Relaxed structures from a DFT study of these cases:
- SiCl4 adsorbed on amorphous Si3N4 with 4.3 NH2 and 4.3 NH per nm²
- the reaction N-H* + SiCl4 → N-SiCl3* + HCl on amorphous Si3N4 with 4.3 NH2 and 4.3 NH per nm²

They can include metastable forms and reference structures, such as a clean host or a free molecule. Learned potentials proposed many of the starting structures, and made any amorphous part.

A slab (Cl4H28N46Si32), relaxed in r2SCAN+rVV10 with the first 39 atoms held:
110
Lattice="10.7284 0 0 0.5929 10.8538 0 0 0 27.5" pbc="T T F"
H 2.188 4.547 6
H 5.754 2.33 6.18
H 10.494 4.26 6.169
H 3.997 7.335 6.398
H 6.981 8.052 6.418
H 3.483 2.948 6.589
H 6.258 10.457 6.727
H 5.228 4.858 6.786
Si 1.007 4.578 6.898
H 1.956 8.568 7.009
H 10.335 1.802 7.178
N 3.734 6.919 7.282
Si 5.192 1.868 7.478
N 3.711 2.662 7.536
N 8.811 6.255 7.483
H 2.967 10.382 7.474
N 5.474 0.144 7.553
H 8.732 0.884 7.606
H 11.187 8.916 7.608
N 0.959 6.191 7.706
Si 7.428 7.49 7.714
N 8.138 0.096 7.828
Si 4.791 5.75 7.882
Si 2.231 7.385 7.867
N 10.335 8.554 8.019
N 1.193 3.546 8.276
Si 10.277 6.88 8.401
N 3.258 10.443 8.433
Si 10.619 2.415 8.501
N 6.178 6.616 8.522
Si 6.696 0.455 8.708
N 6.376 2.136 8.84
Si 2.89 3.427 8.774
Si 9.291 9.658 8.783
Si 8.696 4.95 8.914
N 7.897 8.588 8.904
N 9.094 3.269 8.985
N 3.942 4.813 9.137
N 2.371 7.853 9.543
Si 2.273 0.798 9.614
N 0.548 1.139 9.554
Si 3.49 9.261 9.632
Si 7.498 3.036 9.82
N 9.796 5.962 9.793
N 7.271 4.742 9.885
N 3.082 2.268 10.003
N 4.984 8.634 10.012
Si 6.644 8.912 10.05
Si 6.417 6.203 10.219
N 7.103 10.533 10.341
N 9.644 10.536 10.307
Si 3.896 5.107 10.818
N 3.433 10.565 10.805
Si 10.537 0.254 10.879
Si 1.948 7.073 11.11
N 7.052 7.579 11.101
N 4.994 6.295 11.223
N 2.267 5.346 11.266
N 7.808 2.479 11.441
Si 10.003 5.764 11.457
Si 8.422 10.36 11.508
Si 3.643 2.464 11.634
Si 4.693 7.944 11.629
N 0.969 9.671 11.592
N 4.604 3.826 11.653
N 11.09 7.058 11.782
N 10.483 4.131 11.876
N 3.025 7.994 12.145
N 4.742 1.283 12.231
N 10.5 1.35 12.248
Si 9.448 2.738 12.204
Si 4.387 10.711 12.26
Si 1.436 4.275 12.421
Si 10.624 8.597 12.426
N 8.952 8.896 12.364
Si 6.441 1.802 12.536
N 8.67 6.021 12.523
N 2.211 2.718 12.59
H 4.765 4.163 12.603
Si 7.901 7.548 12.575
N 5.269 9.281 12.587
Si 2.142 9.368 12.835
N 7.387 0.428 12.887
Si 1.298 1.395 13.229
H 6.497 3.94 13.34
N 2.944 10.832 13.302
H 8.872 5.654 13.445
H 5.678 9.111 13.5
N 6.366 3.021 13.749
H 7.85 10.743 13.732
N 0.847 8.851 13.871
N 9.129 2.858 14.012
N 1.385 4.901 14.021
H 1.087 5.865 14.099
N 7.112 7.689 14.082
H 8.469 2.138 14.321
H 8.758 3.732 14.372
H 10.066 2.624 14.486
H 2.26 4.804 14.531
H 6.549 6.939 14.472
H 0.93 8.236 14.666
N 0.75 1.793 14.828
Cl 4.894 5.255 14.75
H 7.513 8.271 14.801
H 0.489 0.979 15.376
H 1.43 2.329 15.357
Si 5.775 3.141 15.359
Cl 6.509 1.115 15.864
Cl 3.881 2.67 16.081
Cl 7.089 4.089 16.663

A slab (Cl4H28N46Si32), relaxed in r2SCAN+rVV10 with the first 39 atoms held:
110
Lattice="10.7284 0 0 0.5929 10.8538 0 0 0 27.5" pbc="T T F"
H 2.188 4.547 6
H 5.754 2.33 6.18
H 10.494 4.26 6.169
H 3.997 7.335 6.398
H 6.981 8.052 6.418
H 3.483 2.948 6.589
H 6.258 10.457 6.727
H 5.228 4.858 6.786
Si 1.007 4.578 6.898
H 1.956 8.568 7.009
H 10.335 1.802 7.178
N 3.734 6.919 7.282
Si 5.192 1.868 7.478
N 3.711 2.662 7.536
N 8.811 6.255 7.483
H 2.967 10.382 7.474
N 5.474 0.144 7.553
H 8.732 0.884 7.606
H 11.187 8.916 7.608
N 0.959 6.191 7.706
Si 7.428 7.49 7.714
N 8.138 0.096 7.828
Si 4.791 5.75 7.882
Si 2.231 7.385 7.867
N 10.335 8.554 8.019
N 1.193 3.546 8.276
Si 10.277 6.88 8.401
N 3.258 10.443 8.433
Si 10.619 2.415 8.501
N 6.178 6.616 8.522
Si 6.696 0.455 8.708
N 6.376 2.136 8.84
Si 2.89 3.427 8.774
Si 9.291 9.658 8.783
Si 8.696 4.95 8.914
N 7.897 8.588 8.904
N 9.094 3.269 8.985
N 3.942 4.813 9.137
N 2.371 7.853 9.543
Si 2.258 0.793 9.617
N 0.538 1.135 9.554
Si 3.492 9.263 9.63
Si 7.494 3.031 9.845
N 9.809 5.956 9.788
N 7.278 4.745 9.895
N 3.058 2.27 10.011
N 4.982 8.625 10.003
Si 6.64 8.917 10.045
Si 6.428 6.207 10.217
N 7.102 10.531 10.342
N 9.643 10.523 10.314
Si 3.938 5.093 10.821
N 3.43 10.56 10.804
Si 10.524 0.268 10.895
Si 1.967 7.09 11.094
N 7.042 7.589 11.105
N 5.013 6.29 11.235
N 2.314 5.354 11.296
N 7.786 2.469 11.466
Si 10.029 5.762 11.453
Si 8.422 10.336 11.511
Si 3.669 2.453 11.625
N 4.667 3.783 11.576
Si 4.699 7.945 11.624
N 0.965 9.681 11.606
N 0.389 7.057 11.764
N 10.533 4.13 11.863
N 3.027 8.004 12.137
N 4.739 1.265 12.235
N 10.495 1.371 12.253
Si 9.417 2.762 12.299
Si 1.462 4.241 12.327
Si 4.377 10.706 12.264
Si 10.635 8.587 12.431
N 8.961 8.861 12.368
H 5.035 4.05 12.485
N 8.743 6.038 12.537
Si 6.444 1.776 12.56
N 2.245 2.739 12.624
Si 7.91 7.516 12.565
N 5.258 9.278 12.591
Si 2.141 9.381 12.846
N 7.38 0.386 12.892
Si 1.267 1.408 13.244
H 8.557 5.305 13.217
N 2.941 10.849 13.303
H 5.765 9.127 13.459
H 1.517 6.17 13.646
H 7.89 10.694 13.737
N 6.189 2.8 13.896
N 8.981 3.231 13.904
N 0.858 8.823 13.872
N 1.366 5.204 13.97
N 7.027 7.66 14.042
H 6.762 3.595 14.126
H 6.291 6.992 14.249
H 0.385 5.177 14.261
Cl 4.154 5.534 14.35
H 8.356 2.602 14.395
H 5.29 2.83 14.352
H 9.807 3.32 14.493
H 0.932 8.274 14.715
N 0.713 1.838 14.796
H 7.6 7.768 14.869
H 10.654 1.309 15.146
H 1.401 1.946 15.529
Si 2.339 5.105 15.563
Cl 3.263 3.402 16.324
Cl 2.522 6.942 16.515
Cl 0.465 4.661 16.599

A slab (Cl4H28N46Si32), relaxed in r2SCAN+rVV10 with the first 39 atoms held:
110
Lattice="10.7284 0 0 0.5929 10.8538 0 0 0 27.5" pbc="T T F"
H 2.188 4.547 6
H 5.754 2.33 6.18
H 10.494 4.26 6.169
H 3.997 7.335 6.398
H 6.981 8.052 6.418
H 3.483 2.948 6.589
H 6.258 10.457 6.727
H 5.228 4.858 6.786
Si 1.007 4.578 6.898
H 1.956 8.568 7.009
H 10.335 1.802 7.178
N 3.734 6.919 7.282
Si 5.192 1.868 7.478
N 3.711 2.662 7.536
N 8.811 6.255 7.483
H 2.967 10.382 7.474
N 5.474 0.144 7.553
H 8.732 0.884 7.606
H 11.187 8.916 7.608
N 0.959 6.191 7.706
Si 7.428 7.49 7.714
N 8.138 0.096 7.828
Si 4.791 5.75 7.882
Si 2.231 7.385 7.867
N 10.335 8.554 8.019
N 1.193 3.546 8.276
Si 10.277 6.88 8.401
N 3.258 10.443 8.433
Si 10.619 2.415 8.501
N 6.178 6.616 8.522
Si 6.696 0.455 8.708
N 6.376 2.136 8.84
Si 2.89 3.427 8.774
Si 9.291 9.658 8.783
Si 8.696 4.95 8.914
N 7.897 8.588 8.904
N 9.094 3.269 8.985
N 3.942 4.813 9.137
N 2.371 7.853 9.543
Si 2.261 0.795 9.616
N 0.539 1.138 9.562
Si 3.485 9.261 9.629
Si 7.496 3.029 9.839
N 9.804 5.958 9.787
N 7.274 4.74 9.891
N 3.077 2.261 9.997
N 4.978 8.624 9.995
Si 6.638 8.916 10.039
Si 6.424 6.199 10.215
N 7.1 10.531 10.343
N 9.643 10.521 10.315
Si 3.916 5.099 10.822
N 3.425 10.559 10.808
Si 10.524 0.268 10.897
Si 1.961 7.07 11.099
N 7.038 7.588 11.097
N 5.012 6.284 11.249
N 2.291 5.348 11.265
N 7.786 2.461 11.46
Si 10.04 5.742 11.45
Si 8.422 10.339 11.509
Si 3.653 2.448 11.621
N 4.632 3.794 11.597
Si 4.698 7.944 11.611
N 0.964 9.682 11.608
N 10.532 4.114 11.838
N 11.108 7.057 11.759
N 3.032 7.994 12.139
N 4.74 1.269 12.239
N 10.48 1.355 12.27
Si 9.433 2.774 12.278
Si 4.378 10.705 12.262
Si 1.471 4.265 12.399
Si 10.634 8.579 12.42
N 8.957 8.864 12.371
Si 6.447 1.774 12.544
H 5.077 4.033 12.476
N 8.726 6.021 12.511
Si 7.921 7.508 12.54
N 2.225 2.696 12.582
N 5.263 9.277 12.579
Si 2.142 9.367 12.838
N 7.383 0.389 12.898
Si 1.269 1.401 13.225
H 8.59 5.325 13.236
N 2.942 10.83 13.318
H 5.783 9.123 13.436
H 7.852 10.671 13.721
N 6.189 2.839 13.856
N 8.998 3.197 13.91
N 0.852 8.82 13.874
N 1.628 4.991 13.954
N 7.043 7.644 14.035
H 1.302 5.942 14.055
H 6.889 3.477 14.201
H 6.401 6.894 14.264
H 8.545 2.441 14.412
H 5.331 2.813 14.38
H 9.845 3.414 14.428
H 0.951 8.166 14.636
H 1.364 4.426 14.749
N 0.788 1.846 14.829
H 7.631 7.819 14.84
H 10.759 1.276 15.188
H 1.556 1.773 15.486
Cl 3.826 7.897 15.548
Cl 5.541 10.763 15.796
Si 4.323 9.45 16.741
Cl 2.639 10.398 17.342
Cl 5.298 8.734 18.368

A slab (Cl4H28N46Si32), relaxed in r2SCAN+rVV10 with the first 39 atoms held:
110
Lattice="10.7284 0 0 0.5929 10.8538 0 0 0 27.5" pbc="T T F"
H 2.188 4.547 6
H 5.754 2.33 6.18
H 10.494 4.26 6.169
H 3.997 7.335 6.398
H 6.981 8.052 6.418
H 3.483 2.948 6.589
H 6.258 10.457 6.727
H 5.228 4.858 6.786
Si 1.007 4.578 6.898
H 1.956 8.568 7.009
H 10.335 1.802 7.178
N 3.734 6.919 7.282
Si 5.192 1.868 7.478
N 3.711 2.662 7.536
N 8.811 6.255 7.483
H 2.967 10.382 7.474
N 5.474 0.144 7.553
H 8.732 0.884 7.606
H 11.187 8.916 7.608
N 0.959 6.191 7.706
Si 7.428 7.49 7.714
N 8.138 0.096 7.828
Si 4.791 5.75 7.882
Si 2.231 7.385 7.867
N 10.335 8.554 8.019
N 1.193 3.546 8.276
Si 10.277 6.88 8.401
N 3.258 10.443 8.433
Si 10.619 2.415 8.501
N 6.178 6.616 8.522
Si 6.696 0.455 8.708
N 6.376 2.136 8.84
Si 2.89 3.427 8.774
Si 9.291 9.658 8.783
Si 8.696 4.95 8.914
N 7.897 8.588 8.904
N 9.094 3.269 8.985
N 3.942 4.813 9.137
N 2.371 7.853 9.543
Si 2.26 0.795 9.616
N 0.538 1.137 9.562
Si 3.485 9.261 9.629
Si 7.497 3.029 9.837
N 9.804 5.959 9.787
N 7.273 4.74 9.89
N 3.075 2.261 9.997
N 4.978 8.626 10.001
Si 6.638 8.915 10.039
Si 6.424 6.199 10.216
N 7.1 10.529 10.341
N 9.644 10.519 10.316
Si 3.916 5.099 10.823
N 3.423 10.559 10.809
Si 10.523 0.268 10.899
Si 1.961 7.069 11.101
N 7.04 7.587 11.096
N 5.012 6.284 11.248
N 2.289 5.347 11.266
Si 10.039 5.742 11.45
N 7.79 2.462 11.457
Si 8.421 10.341 11.507
Si 3.65 2.449 11.621
N 4.628 3.793 11.596
Si 4.698 7.944 11.616
N 0.962 9.684 11.616
N 10.53 4.113 11.832
N 11.107 7.057 11.76
N 3.031 7.994 12.143
N 4.739 1.27 12.239
N 10.478 1.354 12.272
Si 9.435 2.774 12.276
Si 4.378 10.706 12.261
Si 1.469 4.262 12.398
Si 10.633 8.577 12.423
N 8.954 8.866 12.379
Si 6.446 1.78 12.535
H 5.078 4.021 12.478
N 8.726 6.021 12.511
Si 7.918 7.507 12.543
N 2.221 2.692 12.582
N 5.263 9.277 12.586
Si 2.144 9.366 12.84
N 7.38 0.395 12.892
Si 1.268 1.396 13.229
H 8.589 5.326 13.236
N 2.946 10.829 13.32
H 5.755 9.112 13.457
H 7.806 10.655 13.692
N 6.192 2.88 13.82
N 9.009 3.195 13.911
N 0.857 8.81 13.881
N 1.614 4.975 13.957
N 7.032 7.629 14.033
H 1.291 5.924 14.074
H 6.931 3.46 14.186
H 6.413 6.862 14.265
H 8.578 2.43 14.422
H 5.397 2.771 14.428
H 9.854 3.435 14.421
H 0.972 8.127 14.616
N 0.782 1.82 14.838
H 1.372 4.397 14.75
H 7.609 7.835 14.839
H 10.715 1.288 15.171
H 1.533 1.698 15.508
Cl 9.211 10.112 15.933
Cl 5.96 10.776 15.927
Si 7.101 0.131 16.953
Cl 7.519 2.097 17.197
Cl 7.501 10.108 18.767

A slab (Cl4H28N46Si32), relaxed in r2SCAN+rVV10 with the first 39 atoms held:
110
Lattice="10.7284 0 0 0.5929 10.8538 0 0 0 27.5" pbc="T T F"
H 2.188 4.547 6
H 5.754 2.33 6.18
H 10.494 4.26 6.169
H 3.997 7.335 6.398
H 6.981 8.052 6.418
H 3.483 2.948 6.589
H 6.258 10.457 6.727
H 5.228 4.858 6.786
Si 1.007 4.578 6.898
H 1.956 8.568 7.009
H 10.335 1.802 7.178
N 3.734 6.919 7.282
Si 5.192 1.868 7.478
N 3.711 2.662 7.536
N 8.811 6.255 7.483
H 2.967 10.382 7.474
N 5.474 0.144 7.553
H 8.732 0.884 7.606
H 11.187 8.916 7.608
N 0.959 6.191 7.706
Si 7.428 7.49 7.714
N 8.138 0.096 7.828
Si 4.791 5.75 7.882
Si 2.231 7.385 7.867
N 10.335 8.554 8.019
N 1.193 3.546 8.276
Si 10.277 6.88 8.401
N 3.258 10.443 8.433
Si 10.619 2.415 8.501
N 6.178 6.616 8.522
Si 6.696 0.455 8.708
N 6.376 2.136 8.84
Si 2.89 3.427 8.774
Si 9.291 9.658 8.783
Si 8.696 4.95 8.914
N 7.897 8.588 8.904
N 9.094 3.269 8.985
N 3.942 4.813 9.137
N 2.371 7.853 9.543
Si 2.263 0.795 9.615
N 0.541 1.138 9.561
Si 3.485 9.26 9.628
Si 7.496 3.029 9.837
N 9.8 5.964 9.787
N 7.275 4.741 9.893
N 3.076 2.262 9.999
N 4.979 8.625 9.998
Si 6.638 8.917 10.039
Si 6.423 6.199 10.216
N 7.102 10.531 10.343
N 9.647 10.523 10.313
Si 3.917 5.096 10.824
N 3.428 10.559 10.806
Si 10.528 0.267 10.896
Si 1.964 7.067 11.102
N 7.034 7.59 11.101
N 5.012 6.283 11.248
N 2.291 5.344 11.268
Si 10.037 5.743 11.447
N 7.787 2.457 11.456
Si 8.427 10.34 11.507
Si 3.652 2.45 11.624
N 4.633 3.793 11.599
Si 4.702 7.943 11.615
N 0.968 9.681 11.608
N 10.523 4.108 11.811
N 11.11 7.052 11.76
N 3.035 7.993 12.142
N 4.741 1.269 12.239
N 10.482 1.354 12.269
Si 9.435 2.772 12.269
Si 4.38 10.705 12.259
Si 1.457 4.26 12.39
Si 10.639 8.576 12.419
N 8.964 8.865 12.363
Si 6.45 1.772 12.537
H 5.082 4.02 12.48
N 8.731 6.027 12.517
Si 7.924 7.514 12.541
N 2.224 2.699 12.588
N 5.264 9.278 12.584
Si 2.146 9.365 12.838
N 7.386 0.388 12.898
Si 1.27 1.398 13.228
H 8.57 5.321 13.227
N 2.946 10.831 13.315
H 5.789 9.124 13.439
H 7.844 10.663 13.714
N 6.192 2.866 13.828
N 9.013 3.199 13.905
N 0.856 8.816 13.874
N 1.543 4.974 13.953
N 7.054 7.668 14.037
H 1.124 5.884 14.082
H 6.937 3.43 14.208
H 6.397 6.93 14.263
H 8.604 2.427 14.422
H 9.857 3.46 14.405
H 5.417 2.711 14.453
H 0.964 8.153 14.627
H 1.353 4.368 14.74
N 0.788 1.817 14.839
H 7.655 7.812 14.839
H 10.731 1.271 15.173
Cl 4.648 5.413 15.412
H 1.544 1.698 15.503
Cl 3.844 8.606 15.808
Si 3.848 6.781 16.67
Cl 1.95 6.252 17.144
Cl 4.954 6.842 18.368

A slab (Cl4H28N46Si32), relaxed in r2SCAN+rVV10 with the first 39 atoms held:
110
Lattice="10.7284 0 0 0.5929 10.8538 0 0 0 27.5" pbc="T T F"
H 2.188 4.547 6
H 5.754 2.33 6.18
H 10.494 4.26 6.169
H 3.997 7.335 6.398
H 6.981 8.052 6.418
H 3.483 2.948 6.589
H 6.258 10.457 6.727
H 5.228 4.858 6.786
Si 1.007 4.578 6.898
H 1.956 8.568 7.009
H 10.335 1.802 7.178
N 3.734 6.919 7.282
Si 5.192 1.868 7.478
N 3.711 2.662 7.536
N 8.811 6.255 7.483
H 2.967 10.382 7.474
N 5.474 0.144 7.553
H 8.732 0.884 7.606
H 11.187 8.916 7.608
N 0.959 6.191 7.706
Si 7.428 7.49 7.714
N 8.138 0.096 7.828
Si 4.791 5.75 7.882
Si 2.231 7.385 7.867
N 10.335 8.554 8.019
N 1.193 3.546 8.276
Si 10.277 6.88 8.401
N 3.258 10.443 8.433
Si 10.619 2.415 8.501
N 6.178 6.616 8.522
Si 6.696 0.455 8.708
N 6.376 2.136 8.84
Si 2.89 3.427 8.774
Si 9.291 9.658 8.783
Si 8.696 4.95 8.914
N 7.897 8.588 8.904
N 9.094 3.269 8.985
N 3.942 4.813 9.137
N 2.371 7.853 9.543
Si 2.263 0.795 9.615
N 0.541 1.138 9.56
Si 3.485 9.26 9.629
Si 7.496 3.029 9.837
N 9.8 5.963 9.787
N 7.274 4.74 9.892
N 3.076 2.262 9.999
N 4.979 8.625 9.998
Si 6.638 8.917 10.04
Si 6.424 6.199 10.216
N 7.102 10.531 10.343
N 9.646 10.524 10.313
Si 3.917 5.097 10.824
N 3.427 10.559 10.806
Si 10.527 0.267 10.895
Si 1.964 7.067 11.102
N 7.036 7.589 11.1
N 5.012 6.283 11.248
N 2.291 5.344 11.268
Si 10.036 5.742 11.447
N 7.787 2.458 11.456
Si 8.426 10.34 11.506
Si 3.652 2.45 11.625
N 4.633 3.793 11.599
Si 4.702 7.943 11.615
N 0.968 9.681 11.607
N 10.524 4.109 11.816
N 11.11 7.053 11.76
N 3.035 7.993 12.141
N 4.741 1.269 12.239
N 10.482 1.354 12.268
Si 9.435 2.772 12.27
Si 4.38 10.705 12.259
Si 1.458 4.261 12.392
Si 10.638 8.577 12.418
N 8.963 8.865 12.363
Si 6.45 1.772 12.537
H 5.083 4.021 12.48
N 8.728 6.025 12.514
Si 7.924 7.513 12.541
N 2.223 2.699 12.588
N 5.264 9.278 12.584
Si 2.145 9.365 12.837
N 7.386 0.388 12.897
Si 1.27 1.397 13.227
H 8.58 5.325 13.233
N 2.946 10.831 13.315
H 5.781 9.121 13.443
H 7.845 10.665 13.715
N 6.191 2.863 13.831
N 9.011 3.195 13.907
N 0.856 8.817 13.873
N 1.552 4.978 13.954
N 7.06 7.668 14.04
H 1.15 5.897 14.076
H 6.933 3.429 14.212
H 6.429 6.914 14.284
H 8.597 2.422 14.417
H 9.857 3.447 14.41
H 5.412 2.712 14.451
H 0.962 8.155 14.628
H 1.347 4.379 14.742
N 0.785 1.815 14.838
H 7.662 7.847 14.834
H 10.733 1.263 15.173
Cl 4.675 5.384 15.389
H 1.542 1.701 15.503
Cl 3.811 8.562 15.791
Si 3.886 6.744 16.662
Cl 2.018 6.177 17.205
Cl 5.05 6.842 18.319

A slab (H28N46Si31), relaxed in r2SCAN+rVV10 with the first 39 atoms held:
105
Lattice="10.7284 0 0 0.5929 10.8538 0 0 0 27.5" pbc="T T F"
H 2.188 4.547 6
H 5.754 2.33 6.18
H 10.494 4.26 6.169
H 3.997 7.335 6.398
H 6.981 8.052 6.418
H 3.483 2.948 6.589
H 6.258 10.457 6.727
H 5.228 4.858 6.786
Si 1.007 4.578 6.898
H 1.956 8.568 7.009
H 10.335 1.802 7.178
N 3.734 6.919 7.282
Si 5.192 1.868 7.478
N 3.711 2.662 7.536
N 8.811 6.255 7.483
H 2.967 10.382 7.474
N 5.474 0.144 7.553
H 8.732 0.884 7.606
H 11.187 8.916 7.608
N 0.959 6.191 7.706
Si 7.428 7.49 7.714
N 8.138 0.096 7.828
Si 4.791 5.75 7.882
Si 2.231 7.385 7.867
N 10.335 8.554 8.019
N 1.193 3.546 8.276
Si 10.277 6.88 8.401
N 3.258 10.443 8.433
Si 10.619 2.415 8.501
N 6.178 6.616 8.522
Si 6.696 0.455 8.708
N 6.376 2.136 8.84
Si 2.89 3.427 8.774
Si 9.291 9.658 8.783
Si 8.696 4.95 8.914
N 7.897 8.588 8.904
N 9.094 3.269 8.985
N 3.942 4.813 9.137
N 2.371 7.853 9.543
Si 2.262 0.796 9.616
N 0.541 1.135 9.556
Si 3.484 9.262 9.63
Si 7.498 3.028 9.839
N 9.796 5.968 9.782
N 7.276 4.741 9.896
N 3.079 2.261 9.998
N 4.979 8.627 9.999
Si 6.638 8.919 10.039
Si 6.423 6.199 10.215
N 7.104 10.531 10.345
N 9.65 10.518 10.316
Si 3.923 5.091 10.826
N 3.424 10.561 10.811
Si 10.532 0.266 10.899
Si 1.964 7.063 11.103
N 7.034 7.59 11.099
N 5.012 6.282 11.248
N 2.298 5.337 11.283
Si 10.028 5.746 11.438
N 7.794 2.456 11.457
Si 8.428 10.336 11.509
Si 3.653 2.448 11.625
N 4.639 3.788 11.601
Si 4.702 7.944 11.613
N 0.964 9.676 11.614
N 10.509 4.113 11.789
N 11.107 7.047 11.755
N 3.035 7.986 12.144
N 4.74 1.269 12.251
N 10.5 1.358 12.263
Si 9.446 2.757 12.272
Si 4.374 10.706 12.269
Si 1.427 4.236 12.366
Si 10.637 8.57 12.423
N 8.959 8.859 12.374
Si 6.458 1.772 12.544
H 5.113 4.003 12.474
N 8.733 6.03 12.52
Si 7.916 7.512 12.543
N 2.218 2.701 12.576
N 5.26 9.277 12.586
Si 2.141 9.356 12.842
N 7.39 0.385 12.897
H 8.512 5.303 13.189
Si 1.28 1.388 13.266
N 2.94 10.816 13.327
H 5.759 9.117 13.455
H 7.899 10.684 13.735
N 6.23 2.895 13.82
N 9.087 3.183 13.923
N 0.861 8.79 13.874
N 1.301 4.843 13.997
N 7.029 7.63 14.034
H 0.946 5.791 14.056
H 7.067 3.317 14.208
H 9.852 3.739 14.298
H 6.409 6.859 14.254
H 8.98 2.375 14.527
H 5.522 2.686 14.506
H 2.165 4.795 14.523
H 0.968 8.119 14.619
H 7.614 7.808 14.841
N 0.856 1.662 14.907
H 0.777 2.622 15.213
H 1.416 1.131 15.557

A slab (H28N46Si31), relaxed in r2SCAN+rVV10 with the first 39 atoms held:
105
Lattice="10.7284 0 0 0.5929 10.8538 0 0 0 27.5" pbc="T T F"
H 2.188 4.547 6
H 5.754 2.33 6.18
H 10.494 4.26 6.169
H 3.997 7.335 6.398
H 6.981 8.052 6.418
H 3.483 2.948 6.589
H 6.258 10.457 6.727
H 5.228 4.858 6.786
Si 1.007 4.578 6.898
H 1.956 8.568 7.009
H 10.335 1.802 7.178
N 3.734 6.919 7.282
Si 5.192 1.868 7.478
N 3.711 2.662 7.536
N 8.811 6.255 7.483
H 2.967 10.382 7.474
N 5.474 0.144 7.553
H 8.732 0.884 7.606
H 11.187 8.916 7.608
N 0.959 6.191 7.706
Si 7.428 7.49 7.714
N 8.138 0.096 7.828
Si 4.791 5.75 7.882
Si 2.231 7.385 7.867
N 10.335 8.554 8.019
N 1.193 3.546 8.276
Si 10.277 6.88 8.401
N 3.258 10.443 8.433
Si 10.619 2.415 8.501
N 6.178 6.616 8.522
Si 6.696 0.455 8.708
N 6.376 2.136 8.84
Si 2.89 3.427 8.774
Si 9.291 9.658 8.783
Si 8.696 4.95 8.914
N 7.897 8.588 8.904
N 9.094 3.269 8.985
N 3.942 4.813 9.137
N 2.371 7.853 9.543
Si 2.26 0.795 9.617
N 0.538 1.134 9.558
Si 3.486 9.26 9.627
Si 7.498 3.028 9.837
N 9.798 5.966 9.785
N 7.273 4.739 9.89
N 3.067 2.266 10.007
N 4.98 8.624 9.998
Si 6.639 8.916 10.039
Si 6.424 6.198 10.215
N 7.101 10.53 10.345
N 9.645 10.518 10.316
Si 3.917 5.095 10.823
N 3.43 10.558 10.805
Si 10.525 0.267 10.897
Si 1.964 7.065 11.1
N 7.037 7.588 11.096
N 5.012 6.282 11.247
N 2.292 5.341 11.269
Si 10.037 5.744 11.443
N 7.791 2.458 11.457
Si 8.424 10.338 11.511
Si 3.646 2.451 11.634
N 4.627 3.793 11.603
Si 4.702 7.942 11.613
N 0.966 9.681 11.611
N 10.528 4.112 11.8
N 11.111 7.051 11.762
N 3.035 7.988 12.145
N 4.741 1.272 12.245
N 10.483 1.357 12.266
Si 9.441 2.778 12.274
Si 4.383 10.704 12.259
Si 1.445 4.259 12.396
Si 10.637 8.575 12.422
N 8.958 8.862 12.375
Si 6.454 1.777 12.538
H 5.1 4.014 12.474
N 8.724 6.018 12.505
Si 7.92 7.505 12.539
N 2.222 2.703 12.615
N 5.269 9.276 12.581
Si 2.147 9.366 12.838
N 7.386 0.391 12.9
Si 1.264 1.387 13.241
H 8.603 5.331 13.241
N 2.952 10.827 13.312
H 5.758 9.114 13.455
H 7.84 10.666 13.716
N 6.21 2.891 13.816
N 9.044 3.229 13.907
N 0.86 8.812 13.875
N 1.395 4.957 13.976
H 1.405 5.966 14.022
N 7.034 7.625 14.033
H 6.984 3.431 14.177
H 6.404 6.858 14.239
H 9.886 3.564 14.371
H 8.686 2.461 14.464
H 5.46 2.736 14.47
H 0.953 8.151 14.631
H 2.016 4.561 14.664
H 7.628 7.768 14.841
N 0.752 1.734 14.85
H 10.677 1.188 15.135
H 1.481 1.588 15.537
